Relaxed structures from a DFT study of Mo on Si's site at the Si core of the basal 90° Shockley partial in SiC (P63mc)

They can include metastable forms and reference structures, such as a clean host or a free molecule. Learned potentials proposed many of the starting structures, and made any amorphous part.

The defect in the perfect supercell (C448MoSi447, net moment 2 μB), relaxed in r2SCAN:
896
Lattice="18.6574 -20.1532 -1.5388 18.6574 20.1532 1.5388 0 0 12.3107" pbc="T T T"
Si 17.767 -17.626 0
C 17.768 -15.733 0
Si 15.991 -15.113 0
Si 21.324 -15.112 0
C 15.991 -13.225 0
C 21.323 -13.224 0
Si 14.215 -12.595 0
Si 19.546 -12.594 0
Si 24.877 -12.595 0
C 14.215 -10.701 0
C 19.546 -10.699 0
C 24.876 -10.7 0
Si 10.662 -10.078 0
Si 15.992 -10.077 0
Si 21.323 -10.076 0
Si 26.653 -10.078 0
C 10.663 -8.19 0
C 15.993 -8.188 0
C 21.323 -8.188 0
C 26.652 -8.189 0
Si 7.112 -7.561 -0.001
Si 12.44 -7.558 0
Si 17.77 -7.557 0
Si 23.099 -7.557 0
Si 28.429 -7.558 0
C 7.116 -5.666 -0.001
C 12.441 -5.664 0
C 17.77 -5.663 0
C 23.099 -5.663 0
C 28.428 -5.664 0
Si 5.341 -5.044 -0.002
Si 10.665 -5.04 0
Si 15.993 -5.039 0
Si 21.323 -5.039 0
Si 26.651 -5.04 0
Si 31.981 -5.04 0
C 5.361 -3.154 -0.011
C 10.667 -3.151 0
C 15.994 -3.151 0
C 21.322 -3.151 0
C 26.651 -3.151 0
C 31.977 -3.151 -0.001
Si 3.591 -2.52 -0.014
Si 8.891 -2.52 -0.001
Si 14.217 -2.52 0
Si 19.546 -2.52 0
Si 24.874 -2.52 0
Si 30.202 -2.52 0
C 3.561 -0.623 0
C 8.888 -0.625 0
C 14.217 -0.625 0
C 19.546 -0.625 0
C 24.875 -0.625 0
C 30.204 -0.625 0
C 35.534 -0.623 -0.004
Si 5.337 0.001 -0.001
Si 10.664 -0.001 0
Si 15.993 -0.002 0
Si 21.322 -0.001 0
Si 26.651 -0.001 0
Si 31.981 -0.001 0
C 18.588 16.953 1.424
C 18.65 -18.241 1.55
Si 20.435 -17.626 1.54
C 15.103 -15.738 1.539
C 20.434 -15.733 1.539
Si 18.656 -15.111 1.54
C 13.326 -13.227 1.539
C 18.657 -13.223 1.539
C 23.989 -13.224 1.54
Si 16.88 -12.594 1.539
Si 22.212 -12.594 1.539
C 11.55 -10.702 1.539
C 16.881 -10.7 1.539
C 22.211 -10.7 1.539
Si 13.327 -10.077 1.539
Si 18.658 -10.076 1.539
Si 23.988 -10.077 1.539
C 7.999 -8.191 1.539
C 13.328 -8.189 1.539
C 18.658 -8.188 1.539
C 23.987 -8.188 1.539
C 29.317 -8.19 1.539
Si 9.776 -7.559 1.539
Si 15.105 -7.557 1.539
Si 20.434 -7.557 1.539
Si 25.764 -7.558 1.539
C 9.778 -5.665 1.539
C 15.105 -5.663 1.539
C 20.434 -5.663 1.539
C 25.763 -5.663 1.539
C 31.093 -5.664 1.539
Si 8.002 -5.041 1.539
Si 13.329 -5.04 1.539
Si 18.658 -5.039 1.539
Si 23.987 -5.039 1.539
Si 29.316 -5.04 1.539
C 8.006 -3.152 1.539
C 13.33 -3.151 1.539
C 18.658 -3.151 1.539
C 23.986 -3.151 1.539
C 29.314 -3.151 1.539
Si 6.232 -2.52 1.539
Si 11.554 -2.52 1.539
Si 16.882 -2.52 1.539
Si 22.21 -2.52 1.539
Si 27.538 -2.52 1.539
Si 32.865 -2.52 1.539
C 6.224 -0.625 1.539
C 11.552 -0.625 1.539
C 16.881 -0.625 1.539
C 22.21 -0.625 1.539
C 27.54 -0.625 1.539
C 32.869 -0.625 1.539
C 0.889 -0.475 1.539
Si 2.683 0.028 1.539
Si 8 -0.001 1.539
Si 13.329 -0.002 1.539
Si 18.658 -0.002 1.539
Si 23.987 -0.001 1.539
Si 29.316 -0.001 1.539
Si 34.647 0 1.539
C 2.679 1.913 1.539
C 7.999 1.888 1.539
C 13.328 1.887 1.539
C 18.658 1.887 1.539
C 23.988 1.887 1.539
C 29.317 1.888 1.539
C 34.649 1.889 1.539
Si 4.451 2.531 1.539
Si 9.775 2.519 1.539
Si 15.104 2.518 1.539
Si 20.434 2.518 1.539
Si 25.764 2.518 1.539
Si 31.094 2.519 1.539
C 4.447 4.423 1.539
C 9.774 4.413 1.539
C 15.104 4.412 1.539
C 20.434 4.412 1.539
C 25.765 4.413 1.539
C 31.095 4.414 1.539
Si 7.997 5.038 1.539
Si 13.327 5.036 1.539
Si 18.658 5.035 1.539
Si 23.988 5.036 1.539
Si 29.318 5.037 1.539
C 7.996 6.927 1.539
C 13.326 6.924 1.539
C 18.657 6.924 1.539
C 23.989 6.924 1.539
C 29.319 6.926 1.539
Si 11.549 7.556 1.539
Si 16.88 7.554 1.539
Si 22.212 7.555 1.539
Si 27.542 7.556 1.539
C 16.88 9.448 1.539
C 22.212 9.449 1.538
C 11.549 9.451 1.539
C 27.543 9.451 1.539
Si 13.325 10.074 1.539
Si 18.657 10.071 1.539
Si 23.99 10.071 1.537
C 13.325 11.963 1.539
C 18.656 11.96 1.537
C 23.992 11.958 1.536
Si 15.102 12.592 1.539
Si 20.435 12.589 1.537
C 15.101 14.488 1.538
C 20.435 14.485 1.538
Si 18.645 15.084 1.521
Si 16.849 17.633 1.518
Si 18.649 -20.125 1.552
Si 17.764 -17.622 3.084
C 17.766 -15.73 3.081
Si 15.99 -15.112 3.079
Si 21.323 -15.113 3.078
C 15.991 -13.224 3.078
C 21.323 -13.224 3.078
Si 14.214 -12.595 3.078
Si 19.546 -12.594 3.078
Si 24.877 -12.595 3.078
C 14.215 -10.7 3.078
C 19.546 -10.699 3.078
C 24.876 -10.7 3.078
Si 10.662 -10.078 3.078
Si 15.992 -10.077 3.078
Si 21.323 -10.076 3.078
Si 26.653 -10.077 3.078
C 10.663 -8.19 3.078
C 15.993 -8.188 3.078
C 21.323 -8.188 3.078
C 26.652 -8.189 3.078
Si 7.112 -7.561 3.078
Si 12.44 -7.558 3.078
Si 17.77 -7.557 3.078
Si 23.099 -7.557 3.078
Si 28.429 -7.558 3.078
C 7.116 -5.666 3.079
C 12.441 -5.664 3.078
C 17.77 -5.663 3.078
C 23.099 -5.663 3.078
C 28.428 -5.664 3.078
Si 5.341 -5.044 3.079
Si 10.665 -5.04 3.078
Si 15.993 -5.039 3.078
Si 21.323 -5.039 3.078
Si 26.651 -5.04 3.078
Si 31.981 -5.04 3.078
C 5.361 -3.154 3.089
C 10.667 -3.151 3.078
C 15.994 -3.151 3.078
C 21.322 -3.151 3.078
C 26.651 -3.151 3.078
C 31.977 -3.151 3.079
Si 3.59 -2.52 3.091
Si 8.891 -2.52 3.079
Si 14.217 -2.52 3.078
Si 19.546 -2.52 3.078
Si 24.874 -2.52 3.078
Si 30.202 -2.52 3.078
C 3.56 -0.623 3.077
C 8.888 -0.625 3.078
C 14.217 -0.625 3.078
C 19.546 -0.625 3.078
C 24.875 -0.625 3.078
C 30.204 -0.625 3.078
C 35.534 -0.623 3.082
Si 5.337 0.001 3.078
Si 10.664 -0.001 3.078
Si 15.993 -0.002 3.078
Si 21.322 -0.001 3.078
Si 26.651 -0.001 3.078
Si 31.981 -0.001 3.078
C 5.335 1.891 3.078
C 10.663 1.887 3.078
C 15.993 1.887 3.078
C 21.323 1.887 3.078
C 26.652 1.887 3.078
C 31.983 1.888 3.078
Si 7.111 2.52 3.078
Si 12.44 2.518 3.078
Si 17.769 2.518 3.078
Si 23.099 2.518 3.078
Si 28.429 2.519 3.078
Si 33.76 2.52 3.078
C 7.109 4.415 3.078
C 12.439 4.412 3.078
C 17.769 4.412 3.078
C 23.1 4.412 3.078
C 28.43 4.413 3.078
Si 5.333 5.041 3.079
Si 10.662 5.037 3.078
Si 15.992 5.035 3.078
Si 21.323 5.036 3.078
Si 26.653 5.036 3.078
Si 31.983 5.038 3.078
C 10.661 6.925 3.078
C 15.992 6.924 3.078
C 21.323 6.924 3.078
C 26.654 6.925 3.078
Si 8.884 7.557 3.078
Si 14.214 7.555 3.078
Si 19.546 7.554 3.078
Si 24.877 7.555 3.078
Si 30.207 7.557 3.078
C 14.214 9.45 3.078
C 19.546 9.449 3.078
C 24.878 9.449 3.078
C 8.884 9.452 3.078
Si 10.66 10.075 3.078
Si 15.991 10.072 3.078
Si 21.324 10.072 3.078
Si 26.655 10.074 3.078
C 15.99 11.96 3.078
C 21.326 11.96 3.078
Si 12.436 12.594 3.078
Si 17.766 12.588 3.078
Si 23.109 12.582 3.078
C 17.766 14.484 3.078
C 23.121 14.469 3.078
Si 15.989 15.113 3.078
Si 21.346 15.084 3.078
C 15.986 17.004 3.078
C 21.462 16.954 3.077
Mo 19.548 17.639 3.077
Si 18.655 -20.151 4.619
C 18.655 -18.262 4.618
Si 20.433 -17.633 4.616
C 15.102 -15.738 4.617
C 20.434 -15.738 4.616
Si 18.657 -15.111 4.618
C 13.326 -13.226 4.617
C 18.658 -13.223 4.617
C 23.988 -13.226 4.617
Si 16.88 -12.594 4.617
Si 22.212 -12.595 4.617
C 11.55 -10.702 4.617
C 16.881 -10.7 4.617
C 22.211 -10.7 4.617
Si 13.327 -10.077 4.617
Si 18.658 -10.076 4.617
Si 23.988 -10.077 4.617
C 7.999 -8.191 4.618
C 13.328 -8.189 4.617
C 18.658 -8.188 4.617
C 23.987 -8.188 4.617
C 29.317 -8.19 4.617
Si 9.776 -7.559 4.617
Si 15.105 -7.557 4.617
Si 20.434 -7.557 4.617
Si 25.764 -7.558 4.617
C 9.778 -5.664 4.617
C 15.106 -5.663 4.617
C 20.435 -5.663 4.617
C 25.763 -5.663 4.616
C 31.092 -5.665 4.617
Si 8.002 -5.04 4.618
Si 13.329 -5.04 4.617
Si 18.658 -5.039 4.617
Si 23.987 -5.039 4.616
Si 29.315 -5.04 4.617
C 8.009 -3.152 4.621
C 13.33 -3.151 4.617
C 18.658 -3.151 4.617
C 23.986 -3.151 4.616
C 29.314 -3.151 4.617
Si 6.236 -2.52 4.623
Si 11.554 -2.52 4.617
Si 16.882 -2.52 4.617
Si 22.21 -2.52 4.616
Si 27.538 -2.52 4.616
Si 32.856 -2.52 4.624
C 0.886 -0.623 4.619
C 6.225 -0.624 4.618
C 11.552 -0.625 4.617
C 16.881 -0.625 4.617
C 22.21 -0.625 4.616
C 27.539 -0.625 4.617
C 32.867 -0.625 4.618
Si 2.666 0 4.616
Si 8.001 0 4.617
Si 13.329 -0.002 4.617
Si 18.658 -0.002 4.617
Si 23.987 -0.001 4.616
Si 29.316 -0.001 4.617
Si 34.644 0.001 4.62
C 2.665 1.889 4.616
C 7.999 1.888 4.617
C 13.328 1.887 4.617
C 18.658 1.887 4.617
C 23.988 1.887 4.616
C 29.317 1.888 4.617
C 34.646 1.891 4.619
Si 4.443 2.52 4.616
Si 9.775 2.519 4.617
Si 15.104 2.518 4.617
Si 20.434 2.518 4.616
Si 25.764 2.518 4.616
Si 31.094 2.519 4.617
C 4.443 4.415 4.616
C 9.774 4.413 4.617
C 15.104 4.412 4.617
C 20.434 4.412 4.616
C 25.765 4.413 4.617
C 31.095 4.414 4.617
Si 7.997 5.038 4.617
Si 13.327 5.036 4.617
Si 18.658 5.035 4.617
Si 23.988 5.036 4.617
Si 29.318 5.037 4.617
C 7.996 6.926 4.617
C 13.326 6.924 4.617
C 18.657 6.924 4.617
C 23.989 6.924 4.617
C 29.319 6.926 4.617
Si 11.549 7.556 4.617
Si 16.88 7.554 4.617
Si 22.212 7.555 4.617
Si 27.542 7.556 4.617
C 16.88 9.448 4.617
C 22.212 9.449 4.617
C 11.549 9.451 4.617
C 27.543 9.451 4.617
Si 13.325 10.074 4.617
Si 18.657 10.071 4.617
Si 23.99 10.071 4.618
C 13.325 11.963 4.617
C 18.656 11.96 4.618
C 23.992 11.958 4.619
Si 15.102 12.592 4.617
Si 20.435 12.589 4.618
C 15.101 14.488 4.617
C 20.435 14.485 4.617
Si 18.645 15.084 4.635
Si 16.849 17.633 4.638
C 18.588 16.954 4.731
Si 17.767 -17.631 6.155
C 17.768 -15.737 6.155
Si 15.991 -15.114 6.155
Si 21.323 -15.114 6.155
C 15.992 -13.225 6.155
C 21.323 -13.226 6.155
Si 14.215 -12.595 6.155
Si 19.546 -12.593 6.155
Si 24.877 -12.596 6.155
C 14.216 -10.701 6.155
C 19.546 -10.699 6.155
C 24.876 -10.701 6.155
Si 10.662 -10.078 6.156
Si 15.992 -10.077 6.155
Si 21.323 -10.076 6.155
Si 26.652 -10.078 6.155
C 10.663 -8.19 6.156
C 15.993 -8.188 6.155
C 21.323 -8.188 6.155
C 26.652 -8.189 6.155
Si 7.109 -7.559 6.155
Si 12.44 -7.558 6.156
Si 17.77 -7.557 6.155
Si 23.099 -7.557 6.155
Si 28.428 -7.559 6.155
C 7.11 -5.664 6.155
C 12.441 -5.663 6.156
C 17.77 -5.663 6.155
C 23.099 -5.663 6.155
C 28.427 -5.664 6.155
Si 5.333 -5.04 6.155
Si 10.665 -5.04 6.156
Si 15.994 -5.039 6.155
Si 21.323 -5.039 6.155
Si 26.651 -5.04 6.155
Si 31.977 -5.041 6.157
C 5.336 -3.151 6.156
C 10.668 -3.151 6.157
C 15.994 -3.151 6.155
C 21.322 -3.151 6.155
C 26.649 -3.151 6.155
C 31.971 -3.152 6.159
Si 3.558 -2.519 6.157
Si 8.893 -2.52 6.157
Si 14.218 -2.52 6.155
Si 19.546 -2.52 6.155
Si 24.874 -2.52 6.155
Si 30.198 -2.52 6.157
C 3.556 -0.624 6.155
C 8.889 -0.625 6.156
C 14.217 -0.625 6.155
C 19.546 -0.625 6.155
C 24.875 -0.625 6.155
C 30.203 -0.625 6.156
C 35.535 -0.625 6.156
Si 5.333 0 6.156
Si 10.665 -0.001 6.156
Si 15.993 -0.002 6.155
Si 21.322 -0.001 6.155
Si 26.651 -0.001 6.155
Si 31.979 0 6.156
C 5.332 1.888 6.155
C 10.663 1.887 6.156
C 15.993 1.887 6.155
C 21.323 1.887 6.155
C 26.652 1.887 6.155
C 31.981 1.888 6.156
Si 7.109 2.519 6.155
Si 12.44 2.518 6.155
Si 17.77 2.518 6.155
Si 23.099 2.518 6.155
Si 28.429 2.519 6.155
Si 33.758 2.521 6.156
C 7.108 4.414 6.155
C 12.439 4.413 6.155
C 17.769 4.412 6.155
C 23.1 4.412 6.155
C 28.43 4.413 6.155
Si 5.331 5.038 6.155
Si 10.662 5.037 6.155
Si 15.992 5.035 6.155
Si 21.323 5.036 6.155
Si 26.653 5.037 6.155
Si 31.983 5.038 6.156
C 10.661 6.925 6.155
C 15.992 6.924 6.155
C 21.323 6.924 6.155
C 26.654 6.925 6.155
Si 8.884 7.557 6.155
Si 14.214 7.554 6.155
Si 19.546 7.554 6.155
Si 24.877 7.555 6.156
Si 30.207 7.557 6.156
C 14.213 9.448 6.155
C 19.546 9.448 6.155
C 24.878 9.449 6.157
C 8.884 9.451 6.155
Si 10.66 10.075 6.155
Si 15.99 10.07 6.156
Si 21.324 10.072 6.156
Si 26.655 10.074 6.156
C 15.987 11.957 6.156
C 21.324 11.961 6.156
Si 12.436 12.594 6.155
Si 17.764 12.581 6.162
Si 23.101 12.593 6.155
C 17.757 14.468 6.17
C 23.102 14.489 6.155
Si 15.984 15.109 6.16
Si 21.323 15.114 6.155
C 15.966 16.999 6.171
C 21.325 17.004 6.156
Si 19.541 17.633 6.186
Si 18.655 -20.151 7.692
C 18.655 -18.262 7.693
Si 20.433 -17.633 7.694
C 15.102 -15.738 7.694
C 20.434 -15.738 7.694
Si 18.657 -15.111 7.693
C 13.326 -13.226 7.694
C 18.658 -13.223 7.693
C 23.988 -13.226 7.694
Si 16.88 -12.594 7.694
Si 22.212 -12.595 7.694
C 11.551 -10.702 7.694
C 16.881 -10.7 7.694
C 22.211 -10.7 7.694
Si 13.327 -10.077 7.694
Si 18.658 -10.076 7.694
Si 23.988 -10.077 7.694
C 7.998 -8.19 7.694
C 13.328 -8.189 7.694
C 18.658 -8.188 7.694
C 23.987 -8.188 7.694
C 29.316 -8.19 7.694
Si 9.775 -7.558 7.694
Si 15.105 -7.558 7.694
Si 20.434 -7.557 7.694
Si 25.764 -7.558 7.694
C 9.776 -5.664 7.694
C 15.106 -5.663 7.694
C 20.435 -5.663 7.694
C 25.763 -5.663 7.694
C 31.089 -5.666 7.694
Si 7.999 -5.04 7.694
Si 13.33 -5.04 7.694
Si 18.658 -5.039 7.694
Si 23.987 -5.039 7.694
Si 29.313 -5.04 7.694
C 8.001 -3.151 7.694
C 13.331 -3.151 7.694
C 18.658 -3.151 7.694
C 23.986 -3.151 7.694
C 29.31 -3.151 7.694
Si 6.224 -2.52 7.694
Si 11.556 -2.52 7.694
Si 16.882 -2.52 7.694
Si 22.21 -2.52 7.694
Si 27.536 -2.52 7.694
Si 32.864 -2.521 7.694
C 0.888 -0.624 7.694
C 6.222 -0.625 7.694
C 11.553 -0.625 7.694
C 16.881 -0.625 7.694
C 22.21 -0.625 7.694
C 27.538 -0.625 7.694
C 32.868 -0.625 7.694
Si 2.666 0 7.694
Si 7.999 -0.001 7.694
Si 13.329 -0.001 7.694
Si 18.658 -0.002 7.694
Si 23.987 -0.001 7.694
Si 29.315 -0.001 7.694
Si 34.646 0 7.694
C 2.665 1.889 7.694
C 7.997 1.888 7.694
C 13.328 1.887 7.694
C 18.658 1.887 7.694
C 23.988 1.887 7.694
C 29.316 1.888 7.694
C 34.647 1.889 7.694
Si 4.443 2.519 7.694
Si 9.774 2.519 7.694
Si 15.105 2.518 7.694
Si 20.434 2.518 7.694
Si 25.764 2.518 7.694
Si 31.093 2.519 7.694
C 4.442 4.414 7.694
C 9.773 4.413 7.694
C 15.104 4.412 7.694
C 20.434 4.412 7.694
C 25.765 4.413 7.694
C 31.094 4.414 7.694
Si 7.997 5.037 7.694
Si 13.327 5.036 7.694
Si 18.658 5.035 7.694
Si 23.988 5.036 7.694
Si 29.318 5.037 7.694
C 7.996 6.926 7.694
C 13.326 6.924 7.694
C 18.657 6.923 7.694
C 23.988 6.924 7.694
C 29.319 6.926 7.694
Si 11.549 7.556 7.694
Si 16.88 7.554 7.694
Si 22.212 7.555 7.694
Si 27.542 7.556 7.694
C 16.88 9.448 7.694
C 22.212 9.45 7.694
C 11.548 9.45 7.694
C 27.543 9.451 7.695
Si 13.325 10.073 7.694
Si 18.658 10.069 7.695
Si 23.989 10.074 7.694
C 13.323 11.961 7.695
C 18.658 11.956 7.697
C 23.99 11.963 7.694
Si 15.1 12.591 7.695
Si 20.434 12.592 7.694
C 15.096 14.485 7.697
C 20.433 14.489 7.694
Si 18.653 15.108 7.698
C 18.652 16.999 7.713
Si 16.873 17.632 7.699
Si 17.764 -17.622 9.227
C 17.766 -15.73 9.229
Si 15.99 -15.112 9.232
Si 21.323 -15.113 9.232
C 15.991 -13.224 9.233
C 21.323 -13.224 9.232
Si 14.214 -12.595 9.233
Si 19.546 -12.594 9.233
Si 24.877 -12.595 9.232
C 14.215 -10.7 9.233
C 19.546 -10.699 9.233
C 24.876 -10.701 9.233
Si 10.662 -10.078 9.233
Si 15.992 -10.077 9.233
Si 21.323 -10.076 9.233
Si 26.653 -10.078 9.233
C 10.663 -8.19 9.233
C 15.993 -8.188 9.233
C 21.323 -8.188 9.233
C 26.652 -8.189 9.233
Si 7.109 -7.559 9.233
Si 12.44 -7.558 9.233
Si 17.77 -7.557 9.233
Si 23.099 -7.557 9.233
Si 28.428 -7.559 9.233
C 7.11 -5.664 9.233
C 12.441 -5.664 9.233
C 17.77 -5.663 9.233
C 23.099 -5.663 9.233
C 28.427 -5.664 9.233
Si 5.333 -5.04 9.233
Si 10.665 -5.04 9.232
Si 15.994 -5.039 9.233
Si 21.323 -5.039 9.233
Si 26.651 -5.04 9.233
Si 31.977 -5.041 9.232
C 5.336 -3.151 9.232
C 10.668 -3.151 9.232
C 15.994 -3.151 9.233
C 21.322 -3.151 9.233
C 26.649 -3.151 9.233
C 31.971 -3.152 9.229
Si 3.558 -2.519 9.231
Si 8.893 -2.52 9.231
Si 14.218 -2.52 9.233
Si 19.546 -2.52 9.233
Si 24.874 -2.52 9.233
Si 30.198 -2.52 9.231
C 3.556 -0.624 9.233
C 8.889 -0.625 9.232
C 14.217 -0.625 9.233
C 19.546 -0.625 9.233
C 24.875 -0.625 9.233
C 30.203 -0.625 9.233
C 35.535 -0.625 9.232
Si 5.333 0 9.233
Si 10.665 -0.001 9.233
Si 15.993 -0.002 9.233
Si 21.322 -0.002 9.233
Si 26.651 -0.001 9.233
Si 31.979 0 9.232
C 5.332 1.888 9.233
C 10.663 1.887 9.233
C 15.993 1.887 9.233
C 21.323 1.887 9.233
C 26.652 1.887 9.233
C 31.981 1.888 9.232
Si 7.109 2.519 9.233
Si 12.44 2.518 9.233
Si 17.77 2.518 9.233
Si 23.099 2.518 9.233
Si 28.429 2.519 9.233
Si 33.758 2.521 9.232
C 7.108 4.414 9.233
C 12.439 4.412 9.233
C 17.769 4.412 9.233
C 23.1 4.412 9.233
C 28.43 4.413 9.233
Si 5.331 5.038 9.233
Si 10.662 5.037 9.233
Si 15.992 5.035 9.233
Si 21.323 5.035 9.233
Si 26.653 5.037 9.233
Si 31.983 5.038 9.233
C 10.661 6.925 9.233
C 15.992 6.924 9.233
C 21.323 6.923 9.233
C 26.654 6.925 9.233
Si 8.884 7.557 9.233
Si 14.215 7.555 9.233
Si 19.547 7.553 9.233
Si 24.877 7.556 9.233
Si 30.207 7.557 9.233
C 14.214 9.449 9.233
C 19.547 9.447 9.233
C 8.883 9.451 9.233
C 24.878 9.451 9.233
Si 10.66 10.074 9.233
Si 15.991 10.072 9.233
Si 21.323 10.073 9.233
Si 26.655 10.075 9.233
C 15.99 11.96 9.233
C 21.323 11.963 9.233
Si 12.434 12.593 9.233
Si 17.767 12.589 9.233
Si 23.101 12.594 9.233
C 17.764 14.484 9.233
C 23.1 14.49 9.233
Si 15.986 15.11 9.233
Si 21.323 15.113 9.233
C 15.983 16.999 9.233
C 21.324 17.003 9.233
Si 19.545 17.633 9.233
Si 18.649 -20.125 10.758
C 18.65 -18.241 10.761
Si 20.435 -17.626 10.771
C 15.103 -15.738 10.772
C 20.434 -15.733 10.771
Si 18.656 -15.111 10.771
C 13.326 -13.227 10.772
C 18.657 -13.223 10.772
C 23.989 -13.224 10.771
Si 16.88 -12.594 10.772
Si 22.212 -12.594 10.771
C 11.55 -10.702 10.772
C 16.881 -10.7 10.772
C 22.211 -10.7 10.772
Si 13.327 -10.077 10.772
Si 18.658 -10.076 10.772
Si 23.988 -10.077 10.772
C 7.999 -8.191 10.771
C 13.328 -8.189 10.772
C 18.658 -8.188 10.772
C 23.987 -8.188 10.772
C 29.317 -8.19 10.772
Si 9.776 -7.559 10.771
Si 15.105 -7.557 10.772
Si 20.434 -7.557 10.772
Si 25.764 -7.558 10.772
C 9.778 -5.664 10.771
C 15.106 -5.663 10.772
C 20.435 -5.663 10.772
C 25.763 -5.663 10.772
C 31.092 -5.665 10.772
Si 8.002 -5.04 10.77
Si 13.329 -5.04 10.772
Si 18.658 -5.039 10.772
Si 23.987 -5.039 10.772
Si 29.315 -5.04 10.772
C 8.009 -3.152 10.768
C 13.33 -3.151 10.772
C 18.658 -3.151 10.772
C 23.986 -3.151 10.772
C 29.314 -3.151 10.772
Si 6.236 -2.52 10.765
Si 11.554 -2.52 10.771
Si 16.882 -2.52 10.772
Si 22.21 -2.52 10.772
Si 27.538 -2.52 10.772
Si 32.856 -2.52 10.765
C 0.886 -0.623 10.769
C 6.225 -0.624 10.77
C 11.552 -0.625 10.772
C 16.881 -0.625 10.772
C 22.21 -0.625 10.772
C 27.539 -0.625 10.772
C 32.867 -0.625 10.77
Si 2.666 0 10.772
Si 8.001 0 10.771
Si 13.329 -0.002 10.772
Si 18.658 -0.002 10.772
Si 23.987 -0.001 10.772
Si 29.316 -0.001 10.772
Si 34.644 0.001 10.769
C 2.665 1.889 10.772
C 7.999 1.888 10.771
C 13.328 1.887 10.772
C 18.658 1.887 10.772
C 23.988 1.887 10.772
C 29.317 1.888 10.772
C 34.646 1.891 10.77
Si 4.443 2.52 10.772
Si 9.775 2.519 10.772
Si 15.104 2.518 10.772
Si 20.434 2.518 10.772
Si 25.764 2.518 10.772
Si 31.094 2.519 10.772
C 4.443 4.415 10.772
C 9.774 4.413 10.772
C 15.104 4.412 10.772
C 20.434 4.412 10.772
C 25.765 4.413 10.772
C 31.095 4.414 10.772
Si 7.997 5.038 10.771
Si 13.327 5.036 10.772
Si 18.657 5.035 10.772
Si 23.988 5.036 10.772
Si 29.318 5.037 10.772
C 7.996 6.926 10.772
C 13.326 6.924 10.772
C 18.657 6.923 10.772
C 23.988 6.924 10.772
C 29.319 6.926 10.772
Si 11.549 7.556 10.772
Si 16.88 7.554 10.772
Si 22.212 7.555 10.772
Si 27.542 7.556 10.772
C 16.88 9.448 10.772
C 22.212 9.45 10.771
C 11.548 9.45 10.772
C 27.543 9.451 10.772
Si 13.325 10.073 10.772
Si 18.658 10.069 10.771
Si 23.989 10.074 10.772
C 13.323 11.961 10.772
C 18.658 11.956 10.769
C 23.99 11.963 10.772
Si 15.1 12.591 10.771
Si 20.434 12.592 10.772
C 15.096 14.485 10.77
C 20.433 14.489 10.772
Si 18.653 15.108 10.768
C 18.652 16.999 10.753
Si 16.873 17.632 10.767
C 5.335 1.891 12.31
C 10.663 1.887 12.311
C 15.993 1.887 12.311
C 21.323 1.887 12.311
C 26.652 1.887 12.311
C 31.983 1.888 12.311
Si 7.111 2.52 12.31
Si 12.44 2.518 12.311
Si 17.769 2.518 12.311
Si 23.099 2.518 12.311
Si 28.429 2.519 12.311
Si 33.76 2.52 12.31
C 7.109 4.415 12.31
C 12.439 4.413 12.311
C 17.769 4.412 12.311
C 23.1 4.412 12.311
C 28.43 4.413 12.311
Si 5.333 5.041 12.31
Si 10.662 5.037 12.311
Si 15.992 5.035 12.311
Si 21.323 5.036 12.311
Si 26.653 5.036 12.311
Si 31.983 5.038 12.311
C 10.661 6.925 12.311
C 15.992 6.924 12.311
C 21.323 6.924 12.31
C 26.654 6.925 12.311
Si 8.884 7.557 12.311
Si 14.214 7.554 12.311
Si 19.546 7.554 12.311
Si 24.877 7.555 12.31
Si 30.207 7.557 12.311
C 14.213 9.448 12.311
C 19.546 9.448 12.311
C 24.878 9.449 12.309
C 8.883 9.451 12.311
Si 10.66 10.075 12.311
Si 15.99 10.07 12.31
Si 21.324 10.072 12.31
Si 26.655 10.074 12.31
C 15.987 11.957 12.31
C 21.324 11.961 12.31
Si 12.436 12.594 12.311
Si 17.764 12.581 12.304
Si 23.101 12.593 12.311
C 17.757 14.468 12.296
C 23.102 14.489 12.311
Si 15.984 15.109 12.306
Si 21.323 15.114 12.311
C 15.966 16.999 12.295
C 21.325 17.004 12.309
Si 19.541 17.633 12.28
